Relaxed surfaces of Sc4TiN4 (I4/m)

Miller indices refer to the conventional cell with roughly a = 7.0 Å, c = 4.5 Å. A slab's termination, or an adsorbate's site, needn't be the most stable one. Unless it was free, the lattice is the bulk crystal's, which may come from another functional.

A (001) slab (16 N, 16 Sc and 4 Ti atoms), relaxed in r2SCAN:
36
Lattice="7.0151 0 0 0 7.0151 0 0 0 21.6497" pbc="T T F"
Ti 0 0 7.468
N 5.003 0.673 7.457
Sc 2.718 1.31 7.501
N 0.673 2.012 7.457
Sc 5.705 2.718 7.501
Sc 1.31 4.298 7.501
N 6.342 5.003 7.457
Sc 4.298 5.705 7.501
N 2.012 6.342 7.457
Ti 3.508 3.508 9.639
Sc 4.851 0.754 9.72
N 2.823 1.447 9.665
Sc 0.754 2.165 9.72
N 5.568 2.823 9.665
N 1.447 4.192 9.665
Sc 6.261 4.851 9.72
N 4.192 5.568 9.665
Sc 2.165 6.261 9.72
Sc 2.753 1.343 11.93
Sc 5.672 2.753 11.93
Sc 1.343 4.262 11.93
Sc 4.262 5.672 11.93
Ti 0 0 12.01
N 4.955 0.685 11.984
N 0.685 2.06 11.984
N 6.33 4.955 11.984
N 2.06 6.33 11.984
Sc 4.818 0.79 14.148
Sc 0.79 2.197 14.148
Sc 6.225 4.818 14.148
Sc 2.197 6.225 14.148
N 2.835 1.496 14.192
N 5.519 2.835 14.192
Ti 3.508 3.508 14.182
N 1.496 4.18 14.192
N 4.18 5.519 14.192

A (001) slab with O added as an adsorbate (16 N, 1 O, 16 Sc and 4 Ti atoms), relaxed in r2SCAN with the first 18 atoms held:
37
Lattice="7.0151 0 0 0 7.0151 0 0 0 21.6497" pbc="T T F"
Ti 0 0 6.218
N 5.003 0.673 6.207
N 0.673 2.012 6.207
N 6.342 5.003 6.207
N 2.012 6.342 6.207
Sc 2.718 1.31 6.251
Sc 5.705 2.718 6.251
Sc 1.31 4.298 6.251
Sc 4.298 5.705 6.251
N 2.823 1.447 8.415
N 5.568 2.823 8.415
Ti 3.508 3.508 8.389
N 1.447 4.192 8.415
N 4.192 5.568 8.415
Sc 4.851 0.754 8.47
Sc 0.754 2.165 8.47
Sc 6.261 4.851 8.47
Sc 2.165 6.261 8.47
N 4.954 0.686 10.738
Sc 2.767 1.352 10.676
N 0.686 2.061 10.738
Sc 5.664 2.767 10.676
Sc 1.352 4.248 10.676
N 6.329 4.954 10.738
Sc 4.248 5.664 10.675
N 2.061 6.329 10.738
Ti 0 0 10.795
O 0 0 12.887
Sc 4.861 0.765 12.878
N 2.834 1.495 12.942
Sc 0.765 2.154 12.878
N 5.52 2.834 12.942
Ti 3.507 3.507 12.942
N 1.495 4.181 12.942
Sc 6.25 4.861 12.878
N 4.181 5.52 12.942
Sc 2.154 6.25 12.878

A (001) slab (16 N, 16 Sc and 4 Ti atoms), relaxed in RPBE:
36
Lattice="7.0903 0 0 0 7.0903 0 0 0 21.7263" pbc="T T F"
N 5.058 0.679 7.447
N 0.679 2.032 7.447
N 6.411 5.058 7.447
N 2.032 6.411 7.447
Ti 0 0 7.493
Sc 2.736 1.32 7.509
Sc 5.771 2.736 7.509
Sc 1.32 4.354 7.509
Sc 4.354 5.771 7.509
Sc 4.898 0.767 9.746
N 2.852 1.464 9.692
Sc 0.767 2.193 9.746
N 5.627 2.852 9.692
Ti 3.545 3.545 9.663
N 1.464 4.238 9.692
Sc 6.323 4.898 9.746
N 4.238 5.627 9.692
Sc 2.193 6.323 9.746
N 5.009 0.693 12.034
Sc 2.778 1.353 11.981
N 0.693 2.082 12.034
Sc 5.738 2.778 11.981
Sc 1.353 4.312 11.981
N 6.397 5.009 12.034
Sc 4.312 5.738 11.981
N 2.082 6.397 12.034
Ti 0 0 12.063
Sc 4.865 0.809 14.218
Sc 0.809 2.225 14.218
Ti 3.545 3.545 14.234
Sc 6.281 4.865 14.218
Sc 2.225 6.281 14.218
N 2.866 1.513 14.279
N 5.577 2.866 14.279
N 1.513 4.224 14.279
N 4.224 5.577 14.279

A (001) slab with N added as an adsorbate (17 N, 16 Sc and 4 Ti atoms), relaxed in RPBE with the first 18 atoms held:
37
Lattice="7.0903 0 0 0 7.0903 0 0 0 21.7263" pbc="T T F"
Ti 0 0 6.243
N 5.058 0.679 6.197
N 0.679 2.032 6.197
N 6.411 5.058 6.197
N 2.032 6.411 6.197
Sc 2.736 1.32 6.259
Sc 5.771 2.736 6.259
Sc 1.32 4.354 6.259
Sc 4.354 5.771 6.259
N 2.852 1.464 8.442
N 5.627 2.852 8.442
Ti 3.545 3.545 8.413
N 1.464 4.238 8.442
N 4.238 5.627 8.442
Sc 4.898 0.767 8.496
Sc 0.767 2.193 8.496
Sc 6.323 4.898 8.496
Sc 2.193 6.323 8.496
Sc 2.795 1.362 10.732
Sc 5.729 2.795 10.732
Sc 1.362 4.295 10.732
Sc 4.295 5.729 10.732
N 5.008 0.696 10.782
N 0.696 2.083 10.782
N 6.394 5.008 10.782
N 2.083 6.394 10.782
Ti 0 0 10.948
N 0 0 12.913
Sc 4.929 0.778 12.961
N 2.876 1.526 13.015
Sc 0.778 2.162 12.961
N 5.566 2.876 13.015
Ti 3.545 3.544 12.995
N 1.525 4.215 13.015
Sc 6.312 4.929 12.961
N 4.215 5.566 13.014
Sc 2.162 6.311 12.961

A (101) slab (12 N, 12 Sc and 3 Ti atoms), relaxed in r2SCAN:
27
Lattice="5.4468 0 0 0.9294 5.367 0 0 0 25.4378" pbc="T T F"
Sc 5.569 2.991 7.558
N 4.783 4.822 8.034
Sc 2.804 1.278 8.242
N 1.765 3.471 8.608
Ti 0.052 0.056 8.863
N 4.568 1.999 9.205
Sc 3.554 3.976 9.625
N 1.805 0.613 10.013
Sc 0.924 2.536 10.453
Sc 3.618 1.295 11.248
N 2.771 3.214 11.613
Sc 1.885 5.186 11.985
N 5.397 1.878 12.357
Ti 4.517 3.802 12.719
N 2.708 0.36 13.08
Sc 1.703 2.419 13.453
N 0.817 4.391 13.825
Sc 4.487 0.943 14.19
Sc 2.664 5.068 14.985
N 0.854 1.625 15.425
Sc 5.481 3.629 15.813
N 3.538 0.239 16.233
Ti 2.607 2.182 16.575
N 1.824 4.133 16.83
Sc 5.302 0.96 17.196
N 4.252 2.783 17.403
Sc 3.465 4.613 17.88

A (123) slab (32 N, 32 Sc and 8 Ti atoms), relaxed in r2SCAN:
72
Lattice="5.4468 0 0 -0.9294 15.0217 0 0 0 27.0042" pbc="T T F"
Sc 3.176 0.639 7.535
N 3.061 13.994 8.244
N 4.735 1.637 8.299
Ti -0.697 14.975 8.74
Sc 0.891 2.881 8.794
Sc 3.799 12.197 8.819
Sc 2.049 5.902 8.874
N 1.934 1.04 9.28
N 2.818 4.149 9.51
N 0.004 13.146 9.497
N 3.706 6.845 9.605
Ti 4.6 5.172 10.021
Sc 3.658 2.271 10.079
Sc -0.147 8.137 10.138
Sc 1.804 14.135 10.103
Sc 0.908 11.207 10.272
N 0.021 3.287 10.732
N 0.879 6.298 10.656
N 2.75 12.218 10.72
N 1.807 9.381 10.869
Sc 2.631 7.508 11.398
Ti 3.541 10.376 11.401
Sc 0.992 1.361 11.538
Sc 1.742 4.339 11.457
Sc 4.547 13.344 11.534
N 4.45 8.524 12.062
N 2.728 2.402 12.163
N -0.062 11.474 12.152
N 0.944 14.51 12.196
Ti 3.608 0.552 12.846
Sc 4.512 3.475 12.826
Sc 0.004 6.564 12.829
Sc 0.754 9.558 12.811
Sc 1.782 12.664 12.856
N -0.097 1.62 13.492
N 0.897 4.691 13.513
N 1.755 7.589 13.492
N 3.563 13.745 13.512
Sc 3.536 8.669 14.148
Sc 1.735 2.837 14.179
Ti 2.639 5.76 14.159
Sc 4.563 11.775 14.193
Sc -0.133 14.769 14.176
N 3.519 3.909 14.841
N 4.374 6.823 14.808
N -0.067 9.86 14.852
N 0.867 12.81 14.942
Sc 4.505 1.973 15.548
Sc -0.192 4.951 15.466
Sc 0.77 7.99 15.47
Ti 1.777 10.957 15.603
Sc 2.687 13.826 15.606
N 3.51 11.953 16.135
N 5.368 0.013 16.348
N 0.779 3.024 16.272
N 2.568 9.115 16.284
Sc 4.41 10.127 16.732
Sc 2.588 4.04 16.925
Sc 3.514 7.198 16.901
Sc 0.017 13.196 16.866
Ti 1.646 1.14 16.983
N 1.611 14.489 17.4
N 3.429 2.163 17.495
N -0.133 8.187 17.507
N 4.313 5.271 17.724
Sc 4.198 0.409 18.13
Sc -0.091 3.431 18.21
Sc 1.518 9.137 18.185
Ti 0.567 6.358 18.264
N 1.512 4.674 18.705
N 2.257 7.339 18.76
Sc 3.071 5.673 19.47

A (201) slab (32 N, 32 Sc and 8 Ti atoms), relaxed in r2SCAN with the first 31 atoms held:
72
Lattice="7.0151 0 0 0 11.4107 0 0 0 27.527" pbc="T T F"
N 1.475 4.344 11.527
Sc 4.841 10.106 11.6
Sc 5.681 1.687 11.778
N 2.032 7.449 11.851
Sc 6.251 4.751 12.049
N 2.836 10.543 12.161
Ti 0 7.862 12.38
N 4.179 5.18 12.6
Sc 0.764 10.973 12.712
N 4.983 8.274 12.91
Sc 1.334 2.626 12.983
Sc 2.174 5.618 13.161
N 5.54 11.38 13.234
Sc 2.744 8.682 13.432
N 6.344 3.063 13.544
Ti 3.508 0.382 13.764
N 0.671 9.111 13.983
Sc 4.271 3.493 14.095
N 1.475 0.795 14.293
Sc 4.841 6.557 14.366
Sc 5.681 9.549 14.544
N 2.032 3.9 14.617
Sc 6.251 1.202 14.815
N 2.836 6.994 14.927
Ti 0 4.313 15.147
N 4.179 1.631 15.366
Sc 0.764 7.424 15.478
N 4.983 4.726 15.676
Sc 1.334 10.488 15.749
Sc 2.174 2.069 15.927
N 5.54 7.831 16
Sc 1.193 9.556 7.649
N 6.337 10.094 8.221
Sc 4.308 10.43 8.619
N 1.214 7.951 8.876
Sc 4.805 2.35 8.978
N 1.981 10.854 9.054
Sc 6.219 8.235 9.368
Ti 7.009 0.047 9.507
N 2.902 2.723 9.615
N 4.251 8.814 9.936
N 4.915 0.457 10.039
Sc 0.837 3.018 9.96
Sc 1.347 6.295 10.216
Sc 2.18 9.151 10.415
N 5.516 3.471 10.501
Sc 2.739 0.785 10.598
N 6.396 6.68 10.878
Ti 3.504 3.995 10.985
N 0.691 1.275 11.181
Sc 4.291 7.049 11.323
Sc 2.722 5.147 16.211
N 6.323 10.893 16.328
Ti 3.487 8.195 16.558
N 0.607 5.497 16.656
Sc 4.266 11.388 16.941
Sc 4.884 2.963 17.04
N 1.496 8.708 17.035
Sc 5.658 5.943 17.215
N 2.085 0.318 17.486
Sc 6.171 9.164 17.569
N 2.829 3.487 17.721
N 4.101 9.463 17.91
Ti 0.021 0.732 17.987
Sc 0.708 3.946 18.194
N 5.04 1.246 18.45
Sc 2.196 9.836 18.557
N 5.604 4.291 18.768
Sc 2.695 1.759 18.992
Ti 3.783 4.574 19.108
N 0.616 2.091 19.29
Sc 5.732 2.447 19.929

A (132) slab (28 N, 28 Sc and 7 Ti atoms), relaxed in r2SCAN with the first 26 atoms held:
63
Lattice="5.4468 0 0 -1.7294 12.8685 0 0 0 27.1059" pbc="T T F"
N 3.6 2.849 11.541
Sc 0.162 9.266 11.467
Sc 2.81 10.908 11.758
N 0.982 4.337 11.852
N 3.664 6.012 12.095
Sc 0.108 12.31 12.189
N 1.047 7.5 12.405
Sc 4.484 1.083 12.48
Ti 1.859 2.61 12.763
Sc 4.68 4.137 13.046
N 0.941 10.588 13.121
Sc 1.88 5.779 13.337
N 3.77 12.076 13.432
N 2.735 0.883 13.674
Sc -0.822 7.181 13.769
N 0.118 2.371 13.985
Sc 1.826 8.822 14.06
Ti -0.8 10.349 14.343
Sc 2.021 11.876 14.626
N 0.012 5.459 14.701
Sc 0.951 0.649 14.917
N 2.841 6.947 15.011
Sc 3.696 2.051 15.348
N 0.076 8.622 15.254
Sc 0.896 3.693 15.639
N 2.906 10.11 15.564
Sc 0.981 1.852 7.605
Sc 3.749 3.654 7.92
N 1.654 0.228 8.579
N 4.707 1.8 8.717
N 1.971 3.199 8.87
Sc 3.599 9.609 9.163
Sc 0.949 11.415 9.321
N 4.499 4.762 9.367
Ti 3.72 12.774 9.539
Sc 2.896 1.511 9.879
Sc 0.092 3.181 10.216
N 4.359 8.053 10.168
N 1.939 9.483 10.306
N -0.837 11.061 10.449
Sc 2.771 4.576 10.589
Sc -0.141 6.255 10.722
N 1.948 12.606 10.808
Ti 2.718 7.73 11.189
Ti 3.768 5.238 15.947
N 4.577 0.36 16.284
Sc 1.138 6.698 16.292
Sc 3.728 8.381 16.517
N 1.9 1.909 16.649
N 4.558 3.481 16.798
Sc 1.019 9.892 16.804
N 2.134 4.916 16.933
Sc 3.669 11.444 17.222
Ti 2.826 0.142 17.563
Sc 0.141 1.523 17.783
Sc 2.901 3.342 17.94
N 1.793 8.177 17.886
N -0.825 9.64 18.218
N 1.889 11.244 18.407
N -0.567 12.707 18.532
Ti 0.196 8.149 18.911
Sc 2.72 9.466 19.291
Sc 0.17 11.114 19.548

A (112) slab (20 N, 20 Sc and 5 Ti atoms), relaxed in r2SCAN:
45
Lattice="5.4468 0 0 0 9.9209 0 0 0 25.4779" pbc="T T F"
Sc 3.15 0.822 7.502
N 3.966 8.995 7.981
Sc 4.717 7.134 8.294
N 4.705 1.712 8.388
Ti 0.205 9.914 8.608
Sc 0.849 2.917 9.057
N 0.917 7.974 9.098
N 1.897 0.988 9.276
Sc 1.835 5.935 9.608
Sc 2.706 8.869 9.829
N 2.756 4.04 9.957
Sc 3.61 2.112 10.235
N 3.669 6.884 10.18
Ti 4.482 4.957 10.608
N 5.411 3.031 11.024
Sc 0.014 7.882 11.142
Sc 0.958 0.983 11.537
N 0.861 5.945 11.505
Sc 1.701 3.956 11.907
N 1.848 8.956 11.949
N 2.707 1.909 12.317
Sc 2.691 7.036 12.361
Ti 3.588 0 12.739
Sc 4.485 2.885 13.117
N 4.469 8.012 13.16
N 5.328 0.965 13.529
Sc 0.028 5.965 13.571
Sc 0.772 8.937 13.941
N 0.868 3.976 13.973
Sc 1.715 2.039 14.335
N 1.765 6.89 14.453
Ti 2.694 4.964 14.87
Sc 3.566 7.809 15.243
N 3.507 3.037 15.298
N 4.42 5.881 15.521
Sc 4.47 1.052 15.649
Sc 5.342 3.986 15.869
N 5.279 8.933 16.202
N 0.812 1.947 16.38
Sc 0.88 7.004 16.421
Ti 1.524 0.007 16.87
N 2.471 8.209 17.09
Sc 2.459 2.787 17.184
N 3.21 0.925 17.497
Sc 4.026 9.099 17.976

A (213) slab (32 N, 32 Sc and 8 Ti atoms), relaxed in r2SCAN:
72
Lattice="5.4468 0 0 0.9294 15.0217 0 0 0 26.4603" pbc="T T F"
Sc 3.168 0.981 7.476
N 4.919 14.207 7.711
Sc 5.667 12.319 7.772
Ti 0.223 0.002 8.456
N 4.719 1.738 8.478
N 1.875 13.032 8.665
Sc 2.845 10.877 8.874
Sc 4.645 7.167 9.123
N 3.874 9.052 9.133
N 1.914 0.901 9.254
Sc 0.859 2.838 9.303
Sc 3.651 13.819 9.512
N 4.622 11.819 9.606
Ti 5.527 9.847 9.782
N 0.843 7.886 10.032
N 2.748 3.838 10.343
Sc 1.804 5.765 10.256
Sc 3.619 1.883 10.358
Sc 0.975 12.661 10.678
N 1.83 10.674 10.753
Sc 2.64 8.65 10.895
N 3.634 6.613 10.964
Ti 4.466 4.651 11.109
N 5.416 2.684 11.267
Sc 0.971 0.582 11.489
N 2.796 13.617 11.624
Sc 3.639 11.66 11.767
N 0.84 5.506 12.138
Sc 5.425 7.464 12.054
Sc 1.705 3.48 12.265
N 2.72 1.397 12.393
Ti 4.53 14.468 12.537
N 5.406 12.512 12.687
Sc 0.956 10.421 12.851
N 1.826 8.414 13.009
Sc 2.675 6.463 13.14
Sc 4.501 2.247 13.32
N 5.35 0.297 13.452
Sc 1.703 13.311 13.609
N 2.7 11.22 13.773
Ti 3.576 9.264 13.923
N 4.456 7.313 14.067
Sc 5.471 5.231 14.196
N 0.889 3.204 14.323
Sc 1.751 1.246 14.406
Sc 4.467 12.072 14.693
N 5.31 10.115 14.836
Sc 0.758 8.128 14.971
N 1.76 6.027 15.193
Ti 2.71 4.059 15.352
N 3.542 2.097 15.496
Sc 4.537 0.061 15.566
N 0.829 13.058 15.708
Sc 1.684 11.071 15.783
N 4.428 4.872 16.118
Sc 3.558 6.828 16.102
Sc 5.372 2.946 16.204
N 0.886 0.824 16.428
Ti 2.579 13.885 16.678
Sc 4.454 9.913 16.948
N 3.483 11.913 16.855
Sc 0.87 5.872 17.157
N 5.262 7.809 17.206
Sc 2.531 1.543 17.338
N 4.231 14.68 17.328
Sc 5.26 12.855 17.587
N 0.784 10.7 17.795
N 2.457 6.973 17.982
Ti 1.507 8.708 18.004
N 3.186 9.525 18.75
Sc 2.438 11.413 18.689
Sc 4.008 7.729 18.984
